Relaxed structures from a DFT study of the intrinsic stacking fault on (111) in a random zinc-blende CdTe0.5Se0.5 alloy

They can include metastable forms and reference structures, such as a clean host or a free molecule. Learned potentials proposed many of the starting structures, and made any amorphous part.

The alloy (72 Cd, 36 Se and 36 Te atoms), relaxed in r2SCAN:
144
Lattice="13.4558 -7.7687 0 0 15.5374 0 2.2426 1.2948 21.9811" pbc="T T T"
Cd 8.964 5.15 0.306
Cd 13.464 -2.589 0.425
Cd 6.583 1.38 0.374
Cd 4.655 5.221 0.372
Cd 6.792 8.91 0.417
Cd 8.982 -2.544 0.495
Cd 4.478 -2.444 0.494
Cd 2.149 1.186 0.476
Cd 11.241 1.434 0.524
Cd 13.309 5.224 0.499
Cd 11.171 8.903 0.602
Cd 2.451 9.028 0.572
Te 9.016 5.193 3.148
Te 13.462 -2.588 3.246
Se 2.157 1.217 3.161
Te 6.668 1.262 3.183
Se 11.27 1.334 3.197
Te 4.532 5.2 3.185
Se 13.434 5.198 3.167
Se 2.283 9.169 3.226
Se 4.395 12.941 3.178
Te 8.967 -2.591 3.304
Se 11.251 8.994 3.276
Te 6.73 9.055 3.256
Cd 13.475 2.643 3.962
Cd 2.201 14.21 3.991
Cd 13.457 -5.289 4.128
Cd 6.552 -1.39 4.14
Cd 4.305 2.53 4.07
Cd 9.045 2.536 4.073
Cd 2.283 6.641 4.056
Cd 11.22 -1.154 4.195
Cd 11.311 6.471 4.17
Cd 9.094 10.276 4.225
Cd 4.438 10.454 4.184
Cd 6.777 6.448 4.355
Se 13.372 -5.211 6.81
Te 13.46 2.592 6.789
Se 11.152 6.525 6.842
Te 2.204 14.218 6.82
Se 11.212 -1.375 6.869
Te 8.991 2.642 6.897
Te 4.425 2.652 6.895
Te 2.283 6.501 6.87
Se 8.987 10.309 6.904
Se 4.576 10.371 6.878
Te 6.712 -1.382 6.961
Se 6.798 6.569 7.017
Cd 13.412 -2.67 7.669
Cd 11.238 1.136 7.747
Cd 13.288 5.241 7.75
Cd 11.2 9.048 7.698
Cd 9.076 -2.706 7.78
Cd 2.085 1.338 7.772
Cd 6.701 1.293 7.845
Cd 6.761 9.126 7.847
Cd 2.37 9.169 7.755
Cd 4.62 5.294 7.893
Cd 9.002 5.315 7.881
Cd 4.41 12.823 7.935
Se 8.894 -2.637 10.466
Te 13.485 -2.629 10.509
Se 6.742 1.312 10.509
Te 11.11 9.015 10.525
Te 11.133 1.236 10.552
Te 2.311 1.253 10.58
Se 4.612 5.235 10.564
Te 13.42 5.201 10.571
Se 8.905 5.257 10.566
Te 2.349 9.062 10.571
Se 6.717 9.093 10.551
Se 4.512 12.918 10.602
Cd 6.733 -1.258 11.263
Cd 4.623 2.688 11.346
Cd 8.856 2.707 11.347
Cd 11.076 -1.453 11.421
Cd 13.422 -5.263 11.497
Cd 13.449 2.539 11.464
Cd 2.384 6.39 11.493
Cd 6.745 6.566 11.482
Cd 4.614 10.42 11.543
Cd 8.853 10.424 11.457
Cd 11.092 6.399 11.618
Cd 2.339 14.143 11.585
Te 6.675 -1.346 14.093
Se 8.916 10.294 14.138
Te 11.186 -1.385 14.231
Te 4.524 2.668 14.167
Te 8.97 2.726 14.183
Se 2.36 6.496 14.17
Se 6.725 6.553 14.176
Se 4.505 10.322 14.216
Te 13.399 -5.258 14.303
Te 13.521 2.63 14.272
Se 11.203 6.508 14.279
Se 2.223 14.184 14.263
Cd 13.58 -0.091 15.008
Cd 8.953 7.771 15.017
Cd 6.733 11.518 15.029
Cd 4.377 -0.004 15.065
Cd 8.911 0.061 15.084
Cd 2.215 3.992 15.068
Cd 4.534 7.793 15.097
Cd 11.031 -4.025 15.22
Cd 11.249 4.014 15.225
Cd 6.733 4.075 15.226
Cd 13.474 7.614 15.229
Cd 2.411 11.682 15.184
Te 13.523 -0.001 17.827
Te 8.994 7.747 17.849
Se 4.519 7.774 17.79
Te 6.703 11.605 17.84
Se 11.168 -3.977 17.888
Te 4.414 0.028 17.89
Te 8.946 0.073 17.898
Te 2.24 3.869 17.88
Se 6.757 3.947 17.895
Se 11.269 3.979 17.892
Se 13.432 7.688 17.925
Se 2.225 11.662 17.858
Cd 13.322 -2.656 18.733
Cd 11.279 1.448 18.683
Cd 4.561 5.259 18.702
Cd 2.391 9.12 18.699
Cd 9.035 -2.624 18.756
Cd 9.006 5.087 18.779
Cd 13.497 5.156 18.816
Cd 6.659 8.979 18.843
Cd 11.304 9.054 18.831
Cd 4.389 12.902 18.787
Cd 2.083 1.233 18.908
Cd 6.657 1.44 18.863
Se 9.012 5.182 21.445
Te 13.432 -2.706 21.55
Se 6.649 1.356 21.545
Te 11.206 1.399 21.511
Te 4.57 5.148 21.514
Se 13.442 5.214 21.498
Se 6.794 9.037 21.515
Se 11.255 9.003 21.512
Te 2.328 9.144 21.53
Te 8.948 -2.624 21.564
Se 15.615 9.03 21.593
Te 4.443 12.978 21.6

The alloy (72 Cd, 36 Se and 36 Te atoms), relaxed in r2SCAN:
144
Lattice="13.4558 -7.7687 0 0 15.5374 0 -2.2426 1.2948 21.9813" pbc="T T T"
Cd 8.969 5.156 0.297
Cd 6.576 1.389 0.362
Cd 0.016 5.172 0.438
Cd 4.636 5.223 0.363
Cd 6.787 8.922 0.412
Cd 8.986 -2.532 0.476
Cd 4.46 -2.446 0.499
Cd 2.144 1.179 0.496
Cd 11.257 1.438 0.52
Cd 13.315 5.212 0.514
Cd 11.178 8.902 0.602
Cd 2.439 9.01 0.579
Te 9.043 5.188 3.136
Se 2.141 1.214 3.184
Te 6.655 1.272 3.168
Se 11.306 1.336 3.194
Te 4.485 5.205 3.175
Te 6.718 9.07 3.249
Se 2.26 9.153 3.234
Se 4.36 12.942 3.184
Se -0.003 12.958 3.184
Te 8.992 -2.582 3.284
Te 0.029 5.179 3.261
Se 11.286 8.991 3.277
Cd 9.061 2.513 4.027
Cd 0.032 10.422 4.024
Cd 6.55 -1.401 4.067
Cd 4.288 2.537 4.063
Cd 2.271 6.656 4.145
Cd 2.189 14.224 4.062
Cd 11.249 -1.149 4.192
Cd 0.01 2.5 4.189
Cd 11.338 6.469 4.176
Cd 9.114 10.27 4.166
Cd 4.4 10.449 4.179
Cd 6.765 6.427 4.265
Te 9.014 2.59 6.844
Se 11.205 6.512 6.845
Se 9.017 10.284 6.839
Te 6.718 -1.421 6.879
Se 11.255 -1.363 6.866
Se -0.072 2.606 6.876
Te 4.414 2.668 6.885
Se 6.776 6.525 6.92
Se 4.506 10.343 6.867
Te 0.028 10.377 6.863
Te 2.165 14.246 6.902
Te 2.271 6.539 6.969
Cd 9.104 -2.717 7.676
Cd 6.696 1.258 7.731
Cd 9.001 5.293 7.722
Cd 11.213 9.037 7.697
Cd 6.752 9.102 7.651
Cd 11.254 1.133 7.779
Cd 2.099 1.381 7.843
Cd -0.043 5.134 7.809
Cd 4.625 5.298 7.921
Cd 4.425 12.814 7.87
Cd -0.175 12.992 7.908
Cd 2.349 9.182 7.955
Te 11.305 -6.525 10.523
Te 9.026 -2.622 10.512
Se 2.231 1.329 10.501
Te 6.634 1.264 10.546
Se 0.094 5.207 10.504
Te 6.617 9.038 10.492
Se 4.362 12.905 10.533
Te 11.31 1.242 10.589
Te 8.974 5.213 10.553
Se 4.439 5.256 10.596
Se 2.247 9.102 10.63
Se 0.007 12.949 10.58
Cd 2.205 -1.228 11.292
Cd 6.594 -1.438 11.373
Cd 8.968 2.546 11.445
Cd 0.118 2.693 11.369
Cd 4.353 2.705 11.363
Cd 2.234 6.533 11.446
Cd 8.955 10.263 11.446
Cd 11.372 -1.413 11.548
Cd 0.105 10.44 11.506
Cd 4.387 10.427 11.519
Cd 6.638 6.421 11.593
Cd 11.315 6.398 11.614
Te 2.18 14.199 14.115
Te 6.704 -1.385 14.197
Se 11.333 -1.28 14.208
Te 0.031 2.668 14.182
Te 4.476 2.721 14.195
Se 2.23 6.542 14.153
Se 0.01 10.328 14.192
Se 4.438 10.293 14.181
Te 9.034 2.635 14.257
Se 11.19 6.424 14.282
Se 6.723 6.511 14.26
Te 8.916 10.273 14.264
Cd 9.084 -0.085 14.998
Cd 4.462 7.751 15.004
Cd 2.233 11.516 15.025
Cd 11.17 -3.791 15.08
Cd 4.436 0.052 15.086
Cd 0.058 7.803 15.092
Cd -0.113 15.538 15.09
Cd 11.379 3.913 15.182
Cd 6.762 4.018 15.212
Cd 2.243 4.079 15.233
Cd 8.979 7.624 15.234
Cd 6.569 11.522 15.219
Te 9.035 0 17.819
Te 4.51 7.745 17.84
Se 0.04 7.773 17.784
Te 2.218 11.604 17.839
Te 11.206 -3.909 17.888
Te 4.466 0.075 17.9
Se 2.274 3.947 17.901
Se 11.196 3.89 17.855
Se 6.784 3.984 17.882
Se 8.945 7.692 17.928
Se 6.69 11.567 17.887
Te -0.071 15.562 17.91
Cd 8.841 -2.65 18.739
Cd 11.363 1.345 18.689
Cd 6.798 1.457 18.683
Cd 0.072 5.256 18.695
Cd 4.551 -2.623 18.754
Cd 4.524 5.091 18.781
Cd 9.014 5.156 18.811
Cd 2.178 8.978 18.84
Cd 6.815 9.059 18.83
Cd -0.096 12.892 18.791
Cd 2.174 1.439 18.867
Cd 11.052 8.995 18.922
Se 4.521 5.194 21.446
Te 6.723 1.415 21.51
Te 0.079 5.133 21.508
Se 8.962 5.216 21.494
Se 2.306 9.04 21.512
Se 6.768 9.012 21.512
Te -2.159 9.129 21.52
Te 8.951 -2.706 21.554
Se 2.156 1.354 21.55
Se 11.132 9.017 21.605
Te 4.457 12.926 21.564
Te -0.047 12.96 21.604

The alloy (72 Cd, 36 Se and 36 Te atoms), relaxed in r2SCAN:
144
Lattice="13.4558 -7.7687 0 0 15.5374 0 0 -2.5896 21.983" pbc="T T T"
Cd 6.57 1.39 0.349
Cd 8.965 5.149 0.307
Cd 0.016 5.175 0.438
Cd 4.643 5.211 0.376
Cd 6.789 8.913 0.416
Cd 4.467 -2.452 0.511
Cd 8.979 -2.541 0.491
Cd 2.151 1.184 0.48
Cd 11.249 1.44 0.508
Cd 13.315 5.216 0.51
Cd 11.175 8.901 0.593
Cd 2.452 9.016 0.568
Te 9.022 5.184 3.149
Se 4.376 -2.601 3.198
Se 2.164 1.225 3.165
Te 6.646 1.283 3.155
Se 11.284 1.342 3.179
Te 4.499 5.188 3.19
Se 13.453 5.194 3.18
Se 2.281 9.162 3.222
Se 11.272 -6.541 3.266
Te 8.971 -2.587 3.3
Te 0.023 5.181 3.259
Te 6.715 9.064 3.254
Cd 2.201 -1.302 4.031
Cd 9.042 2.508 4.043
Cd 0.03 10.407 3.974
Cd 6.545 -1.368 4.092
Cd 0.017 2.482 4.148
Cd 4.3 2.528 4.115
Cd 2.283 6.658 4.109
Cd 9.102 -5.274 4.187
Cd 11.233 -1.143 4.172
Cd 11.324 6.472 4.152
Cd 4.415 10.446 4.213
Cd 6.755 6.439 4.306
Se 13.405 -5.206 6.832
Se 11.239 -1.346 6.844
Se 11.173 6.526 6.819
Te 0.019 10.337 6.805
Se 9.003 -5.257 6.863
Te 2.188 -1.258 6.864
Te 6.723 -1.338 6.906
Te 4.433 2.647 6.945
Te 8.978 2.574 6.864
Te 2.293 6.526 6.927
Se 4.524 10.35 6.908
Se 6.764 6.54 6.963
Cd 9.085 -2.702 7.642
Cd 11.226 -6.488 7.693
Cd 13.411 -2.663 7.671
Cd 13.291 5.214 7.741
Cd 8.994 5.274 7.715
Cd 4.438 -2.686 7.842
Cd 11.237 1.149 7.784
Cd 6.757 9.102 7.751
Cd 6.699 1.296 7.944
Cd 2.101 1.388 7.906
Cd 2.334 9.164 7.918
Cd 4.615 5.283 7.953
Se 6.632 9.053 10.444
Te 11.247 -6.496 10.522
Se 4.482 -2.585 10.503
Te 8.91 -2.628 10.473
Te 0.087 5.137 10.51
Te 8.869 5.151 10.541
Se 2.31 1.346 10.571
Se 6.645 1.347 10.616
Te 11.219 1.284 10.597
Se 4.501 5.211 10.629
Se 2.304 9.078 10.591
Te 0.059 12.909 10.556
Cd 2.364 -1.203 11.343
Cd 6.619 -1.219 11.34
Cd 4.502 10.414 11.333
Cd 8.826 -5.299 11.38
Cd 11.219 -1.382 11.481
Cd 4.469 2.657 11.485
Cd 11.187 6.401 11.501
Cd 2.342 6.547 11.468
Cd 6.63 6.584 11.477
Cd 0.121 2.515 11.558
Cd 8.865 2.507 11.577
Cd 0.122 10.273 11.586
Te 4.436 10.306 14.143
Te 8.94 -5.268 14.201
Te 2.283 -1.221 14.165
Te 6.731 -1.175 14.178
Se 0.113 2.613 14.216
Se 4.476 2.662 14.18
Se 2.245 6.439 14.163
Se 6.678 6.421 14.152
Te 11.278 -1.267 14.281
Se 13.438 2.533 14.264
Se 8.967 2.621 14.25
Te 11.159 6.399 14.306
Cd 11.319 -3.983 15.027
Cd 6.717 3.882 14.992
Cd 4.468 7.612 15.021
Cd 13.434 -7.671 15.081
Cd 6.684 -3.828 15.108
Cd 2.297 3.927 15.095
Cd 2.127 11.651 15.079
Cd 9.004 0.132 15.211
Cd 4.496 0.182 15.222
Cd 11.227 3.73 15.222
Cd 8.794 7.64 15.226
Cd 0.171 7.795 15.176
Te 11.276 -3.885 17.841
Se 2.282 3.895 17.787
Te 6.755 3.866 17.831
Te 4.456 7.714 17.836
Te 13.453 -7.787 17.891
Te 6.709 -3.81 17.916
Se 13.439 0.009 17.853
Se 4.518 0.061 17.893
Se 9.027 0.1 17.882
Se 11.188 3.808 17.921
Se 8.927 7.683 17.894
Te 2.169 11.68 17.901
Cd 11.081 -6.54 18.745
Cd 9.038 -2.424 18.693
Cd 2.322 1.377 18.692
Cd 0.151 5.236 18.695
Cd 6.765 1.212 18.77
Cd 11.256 1.276 18.809
Cd 4.424 5.09 18.845
Cd 9.059 5.171 18.83
Cd 2.146 9.012 18.789
Cd 6.785 9.025 18.758
Cd 4.412 -2.445 18.864
Cd 13.294 5.114 18.917
Se 6.766 1.308 21.437
Se 4.4 -2.54 21.546
Te 8.96 -2.478 21.518
Te 2.324 1.256 21.505
Se 11.203 1.335 21.493
Se 4.554 5.143 21.517
Se 9.01 5.119 21.512
Te 0.087 5.25 21.527
Te 11.191 -6.588 21.56
Se 13.376 5.137 21.601
Te 6.698 9.031 21.568
Te 2.199 9.082 21.602

The alloy (72 Cd, 36 Se and 36 Te atoms), relaxed in r2SCAN:
144
Lattice="13.4558 -7.7687 0 0 15.5374 0 -2.2426 1.2948 21.983" pbc="T T T"
Cd 8.966 5.154 0.294
Cd 6.579 1.383 0.383
Cd 0.016 5.177 0.416
Cd 4.639 5.206 0.387
Cd 6.788 8.912 0.417
Cd 4.471 -2.464 0.509
Cd 8.985 -2.54 0.486
Cd 2.148 1.176 0.488
Cd 11.254 1.45 0.505
Cd 13.321 5.216 0.491
Cd 11.176 8.916 0.58
Cd 2.447 9.011 0.578
Te 9.02 5.204 3.133
Se 2.147 1.202 3.175
Te 6.666 1.265 3.189
Se 11.285 1.371 3.18
Te 0.004 5.188 3.237
Te 4.492 5.173 3.201
Se 2.274 9.148 3.234
Se 4.388 12.906 3.195
Se 0 12.968 3.16
Te 8.987 -2.585 3.293
Se 11.268 9.018 3.252
Te 6.725 9.055 3.255
Cd 0.036 10.425 3.98
Cd 2.217 14.202 4.026
Cd 6.555 -1.404 4.096
Cd 0.011 2.501 4.143
Cd 4.293 2.499 4.092
Cd 9.049 2.546 4.054
Cd 11.329 6.492 4.113
Cd 2.262 6.635 4.105
Cd 11.232 -1.112 4.156
Cd 9.1 10.274 4.192
Cd 4.421 10.414 4.215
Cd 6.75 6.432 4.305
Se 11.227 -1.311 6.823
Se -0.075 2.595 6.825
Se 11.195 6.56 6.775
Te 0.038 10.383 6.81
Te 6.738 -1.393 6.908
Te 4.429 2.604 6.915
Te 8.995 2.648 6.874
Te 2.266 6.503 6.922
Se 4.534 10.288 6.91
Se 9.003 10.307 6.867
Te 2.199 14.194 6.857
Se 6.752 6.533 6.96
Cd 11.179 -3.868 7.638
Cd 9.083 -0.046 7.744
Cd -0.12 0.069 7.698
Cd 11.278 4.085 7.739
Cd 9.009 7.767 7.694
Cd 2.07 3.839 7.836
Cd 6.707 4.018 7.849
Cd -0.114 7.743 7.788
Cd 6.764 11.466 7.79
Cd 4.476 -0.033 7.889
Cd 4.58 7.793 7.919
Cd 2.383 11.544 7.891
Te 11.188 -3.842 10.476
Te 0.025 0.018 10.513
Se 4.482 -0.006 10.545
Se 2.299 3.906 10.509
Se 6.636 3.927 10.525
Te 8.911 7.735 10.525
Se 6.628 11.58 10.473
Te 8.913 0.005 10.559
Te 11.258 3.95 10.563
Se 4.511 7.735 10.61
Te 0.071 7.779 10.607
Se 2.353 11.596 10.567
Cd 6.602 -1.427 11.334
Cd 4.47 2.564 11.319
Cd 2.341 14.161 11.331
Cd 0.112 2.693 11.401
Cd 8.844 2.71 11.384
Cd 8.835 10.411 11.399
Cd 2.363 6.391 11.502
Cd 6.64 6.403 11.547
Cd 4.512 10.278 11.466
Cd 0.131 10.442 11.54
Cd 11.216 -1.249 11.603
Cd 11.207 6.55 11.657
Se 4.459 10.26 14.145
Te 6.696 -1.388 14.169
Te 0.021 2.674 14.211
Te 4.503 2.69 14.161
Te 9.017 2.671 14.207
Se 2.261 6.505 14.198
Se 6.73 6.498 14.228
Se 0.011 10.322 14.218
Te 8.899 10.308 14.224
Te 2.183 14.162 14.153
Se 11.296 -1.241 14.256
Se 11.168 6.46 14.316
Cd 9.037 -0.038 15.001
Cd 4.49 7.735 15.014
Cd 2.262 11.475 15.028
Cd 11.15 -3.769 15.072
Cd 4.437 0.035 15.093
Cd 0.072 7.786 15.087
Cd -0.106 15.538 15.098
Cd 11.365 3.925 15.161
Cd 2.272 4.034 15.239
Cd 6.757 4.02 15.219
Cd 8.949 7.66 15.224
Cd 6.555 11.526 15.213
Te 9.023 0.025 17.818
Se 11.191 3.894 17.839
Te 4.515 7.742 17.849
Se 0.043 7.766 17.786
Te 2.224 11.583 17.843
Te 11.199 -3.902 17.88
Te 4.468 0.071 17.906
Se 2.281 3.928 17.907
Se 6.778 3.989 17.884
Se 8.936 7.709 17.916
Se 6.684 11.573 17.877
Te -0.068 15.559 17.92
Cd 8.834 -2.633 18.717
Cd 11.367 1.35 18.679
Cd 6.787 1.466 18.7
Cd 0.077 5.247 18.687
Cd 4.518 5.09 18.791
Cd 9.013 5.169 18.794
Cd 6.811 9.069 18.833
Cd -0.093 12.882 18.779
Cd 4.546 12.91 18.756
Cd 2.178 1.426 18.887
Cd 2.178 8.962 18.857
Cd 11.05 9.002 18.91
Te 8.949 -2.694 21.532
Te 6.721 1.41 21.523
Te 0.082 5.13 21.504
Se 4.521 5.184 21.455
Se 8.961 5.226 21.478
Se 2.309 9.022 21.528
Se 6.768 9.011 21.511
Te -2.156 9.14 21.514
Se 2.165 1.341 21.568
Se 11.132 9.025 21.594
Te 4.464 12.913 21.565
Te -0.04 12.957 21.595

The alloy (72 Cd, 36 Se and 36 Te atoms), relaxed in r2SCAN:
144
Lattice="13.4558 -7.7687 0 0 15.5374 0 0 -2.5896 21.984" pbc="T T T"
Cd 8.967 5.157 0.278
Cd 6.574 1.387 0.381
Cd 0.007 5.181 0.408
Cd 4.641 5.206 0.382
Cd 6.793 8.905 0.428
Cd 4.471 -2.462 0.505
Cd 8.984 -2.534 0.473
Cd 2.147 1.18 0.495
Cd 11.248 1.45 0.507
Cd 13.315 5.222 0.484
Cd 11.174 8.911 0.587
Cd 2.449 9.008 0.591
Te 9.03 5.209 3.12
Se 4.388 -2.636 3.19
Te 13.449 -2.583 3.23
Se 2.154 1.205 3.181
Te 6.658 1.267 3.187
Se 11.279 1.365 3.181
Te 4.492 5.168 3.196
Se 2.277 9.135 3.245
Se 0.002 12.971 3.154
Se 11.274 -6.525 3.259
Te 8.983 -2.581 3.281
Te 6.729 9.038 3.266
Cd 2.22 -1.335 4.022
Cd 9.041 2.553 4.035
Cd 0.035 10.425 3.958
Cd 6.552 -1.404 4.089
Cd 0.016 2.503 4.142
Cd 4.294 2.504 4.113
Cd 11.336 6.487 4.131
Cd 2.256 6.615 4.106
Cd 9.103 -5.258 4.178
Cd 11.226 -1.117 4.168
Cd 4.428 10.411 4.212
Cd 6.754 6.405 4.311
Se 13.4 -5.165 6.825
Se 11.223 -1.313 6.835
Se 11.205 6.553 6.794
Te 0.03 10.391 6.786
Se 9.01 -5.216 6.851
Te 6.731 -1.377 6.9
Te 2.209 -1.323 6.852
Te 4.43 2.619 6.941
Te 8.97 2.664 6.856
Te 2.257 6.465 6.922
Se 4.538 10.297 6.907
Se 6.752 6.489 6.965
Cd 11.197 -3.88 7.644
Cd 8.995 7.774 7.646
Cd 13.346 -7.684 7.7
Cd 9.077 -0.02 7.718
Cd 11.258 4.06 7.738
Cd 6.775 -4.054 7.777
Cd 13.353 -0.015 7.758
Cd 4.481 -0.015 7.908
Cd 2.074 3.815 7.919
Cd 6.705 3.99 7.945
Cd 4.576 7.782 7.859
Cd 2.369 11.56 7.858
Se 6.649 -3.918 10.46
Te 11.228 -3.868 10.485
Te 0.055 0.046 10.516
Te 8.902 0.042 10.531
Se 4.499 7.726 10.543
Te 8.878 7.759 10.469
Se 2.32 11.619 10.531
Se 4.489 0.014 10.566
Se 2.304 3.865 10.601
Se 6.645 3.867 10.632
Te 11.23 3.892 10.563
Te 0.093 7.809 10.573
Cd 2.361 -1.375 11.336
Cd 6.616 -1.392 11.344
Cd 4.501 10.286 11.333
Cd 8.845 -5.113 11.386
Cd 11.212 -1.228 11.481
Cd 4.466 2.536 11.492
Cd 0.109 2.68 11.549
Cd 2.36 6.395 11.472
Cd 6.622 6.403 11.481
Cd 11.196 6.542 11.486
Cd 8.87 2.677 11.567
Cd 0.131 10.454 11.572
Te 8.945 -5.225 14.206
Te 2.259 -1.254 14.162
Te 6.728 -1.209 14.182
Se 4.474 2.621 14.189
Se 8.971 2.649 14.247
Se 0.103 2.656 14.213
Se 2.255 6.407 14.168
Se 6.676 6.378 14.158
Te 4.423 10.283 14.152
Te 11.276 -1.228 14.283
Se 13.434 2.572 14.253
Te 11.154 6.436 14.291
Cd 11.317 -3.941 15.044
Cd 6.705 3.851 15.019
Cd 4.475 7.59 15.017
Cd 13.433 -7.638 15.051
Cd 6.664 -3.848 15.14
Cd 2.308 3.906 15.116
Cd 0.188 7.819 15.138
Cd 2.13 11.639 15.119
Cd 4.482 0.137 15.214
Cd 8.987 0.151 15.19
Cd 11.227 3.765 15.218
Cd 8.779 7.662 15.188
Se 13.445 0.018 17.824
Se 2.284 3.887 17.804
Te 4.457 7.701 17.835
Te 11.276 -3.87 17.853
Te 6.705 -3.82 17.942
Te 0 -0.012 17.865
Se 4.515 0.045 17.89
Se 9.019 0.107 17.866
Se 11.188 3.819 17.912
Te 6.749 3.854 17.852
Se 8.922 7.688 17.862
Te 2.173 11.671 17.933
Cd 11.079 -6.541 18.716
Cd 9.032 -2.412 18.69
Cd 2.323 1.365 18.698
Cd 0.157 5.252 18.688
Cd 6.757 1.197 18.78
Cd 11.257 1.277 18.784
Cd 9.056 5.182 18.814
Cd 2.149 8.996 18.796
Cd 6.785 9.009 18.765
Cd 4.414 -2.447 18.89
Cd 4.422 5.086 18.864
Cd 13.292 5.126 18.908
Se 6.763 1.3 21.447
Te 11.188 -6.586 21.532
Te 8.959 -2.468 21.517
Te 2.322 1.25 21.511
Se 11.204 1.339 21.47
Se 4.553 5.141 21.534
Se 9.013 5.129 21.497
Te 0.086 5.263 21.522
Se 4.402 -2.539 21.571
Se 13.374 5.147 21.593
Te 6.704 9.022 21.573
Te 2.201 9.07 21.608

The alloy (72 Cd, 36 Se and 36 Te atoms), relaxed in r2SCAN:
144
Lattice="13.4558 -7.7687 0 0 15.5374 0 2.2426 1.2948 21.9813" pbc="T T T"
Cd 8.961 5.156 0.287
Cd 13.464 -2.593 0.424
Cd 6.578 1.377 0.374
Cd 4.647 5.202 0.394
Cd 6.789 8.91 0.411
Cd 4.474 -2.465 0.505
Cd 8.979 -2.542 0.482
Cd 2.148 1.178 0.492
Cd 11.246 1.449 0.507
Cd 13.312 5.22 0.496
Cd 11.171 8.918 0.579
Cd 2.451 9.015 0.59
Te 9.026 5.212 3.127
Te 13.462 -2.587 3.244
Se 2.152 1.206 3.177
Te 6.664 1.255 3.182
Se 11.29 1.37 3.182
Te 4.509 5.166 3.209
Se 13.448 5.203 3.164
Se 2.28 9.146 3.246
Te 6.723 9.053 3.25
Se 4.391 12.904 3.19
Te 8.982 -2.588 3.29
Se 11.268 9.024 3.252
Cd 9.045 2.549 4.027
Cd 13.497 2.659 3.986
Cd 2.217 14.202 4.007
Cd 6.552 -1.41 4.108
Cd 11.23 -1.116 4.149
Cd 4.299 2.493 4.107
Cd 11.328 6.504 4.125
Cd 2.273 6.625 4.097
Cd 13.47 -5.274 4.151
Cd 9.093 10.271 4.192
Cd 4.428 10.417 4.22
Cd 6.763 6.436 4.314
Se 13.384 -5.189 6.832
Se 11.219 -1.322 6.815
Te 13.506 2.627 6.816
Te 8.984 2.655 6.843
Se 11.191 6.582 6.789
Te 2.2 14.203 6.836
Te 6.717 -1.405 6.922
Te 4.424 2.591 6.933
Te 2.275 6.488 6.913
Se 4.545 10.303 6.916
Se 8.989 10.3 6.868
Se 6.764 6.54 6.969
Cd 11.173 -3.888 7.614
Cd 9.067 -0.038 7.698
Cd 13.346 -0.032 7.745
Cd 11.265 4.091 7.704
Cd 9.009 7.777 7.749
Cd 13.351 7.824 7.722
Cd 6.703 4.02 7.839
Cd 6.775 11.461 7.842
Cd 4.456 -0.046 7.924
Cd 2.063 3.831 7.858
Cd 4.582 7.804 7.895
Cd 2.402 11.575 7.89
Te 11.185 -3.881 10.45
Te 8.888 0.033 10.508
Se 2.272 3.889 10.532
Se 6.627 3.934 10.514
Te 11.232 3.962 10.522
Te 13.527 7.762 10.544
Se 6.655 11.566 10.531
Se 4.444 -0.029 10.582
Te 13.525 0.011 10.559
Te 8.916 7.743 10.587
Se 4.515 7.761 10.582
Se 2.397 11.653 10.568
Cd 6.604 -1.413 11.315
Cd 4.473 2.553 11.298
Cd 13.538 -5.103 11.436
Cd 8.837 2.72 11.384
Cd 13.606 2.707 11.396
Cd 2.375 6.406 11.448
Cd 11.186 -1.261 11.476
Cd 6.611 6.403 11.542
Cd 4.502 10.279 11.497
Cd 8.867 10.417 11.501
Cd 2.338 14.158 11.53
Cd 11.244 6.541 11.659
Te 6.646 -1.387 14.144
Te 4.495 2.636 14.132
Se 2.36 6.502 14.139
Te 13.411 -5.223 14.25
Te 8.971 2.722 14.213
Te 13.537 2.667 14.217
Se 6.699 6.507 14.225
Se 4.472 10.289 14.182
Se 8.92 10.287 14.174
Se 2.212 14.186 14.222
Te 11.205 -1.348 14.278
Se 11.232 6.538 14.315
Cd 13.609 -0.046 14.995
Cd 8.941 7.75 15.011
Cd 6.7 11.469 15.031
Cd 4.351 -0.018 15.074
Cd 8.887 0.049 15.091
Cd 2.22 4.007 15.058
Cd 4.516 7.779 15.113
Cd 11.046 -4.012 15.207
Cd 6.7 4.023 15.241
Cd 11.265 4.026 15.211
Cd 13.503 7.658 15.223
Cd 2.414 11.695 15.178
Te 13.534 0.025 17.815
Te 8.991 7.739 17.849
Se 4.517 7.772 17.802
Te 6.696 11.581 17.845
Se 2.23 11.672 17.849
Se 11.176 -3.971 17.875
Te 4.408 0.025 17.898
Te 8.942 0.07 17.907
Te 2.242 3.875 17.868
Se 6.749 3.928 17.908
Se 11.272 3.981 17.88
Se 13.441 7.709 17.916
Cd 9.031 -2.635 18.741
Cd 13.327 -2.636 18.708
Cd 11.278 1.452 18.679
Cd 4.559 5.256 18.707
Cd 2.398 9.134 18.706
Cd 9.003 5.079 18.773
Cd 13.499 5.17 18.795
Cd 11.301 9.059 18.817
Cd 4.395 12.898 18.793
Cd 2.087 1.244 18.915
Cd 6.652 1.424 18.883
Cd 6.661 8.962 18.864
Se 9.006 5.178 21.443
Te 13.431 -2.694 21.526
Te 11.206 1.405 21.509
Te 4.566 5.135 21.518
Se 13.442 5.225 21.479
Se 6.791 9.019 21.534
Se 11.253 9.01 21.498
Te 2.33 9.143 21.534
Se 6.644 1.339 21.563
Se 15.616 9.029 21.596
Te 8.946 12.909 21.553
Te 4.44 12.961 21.606
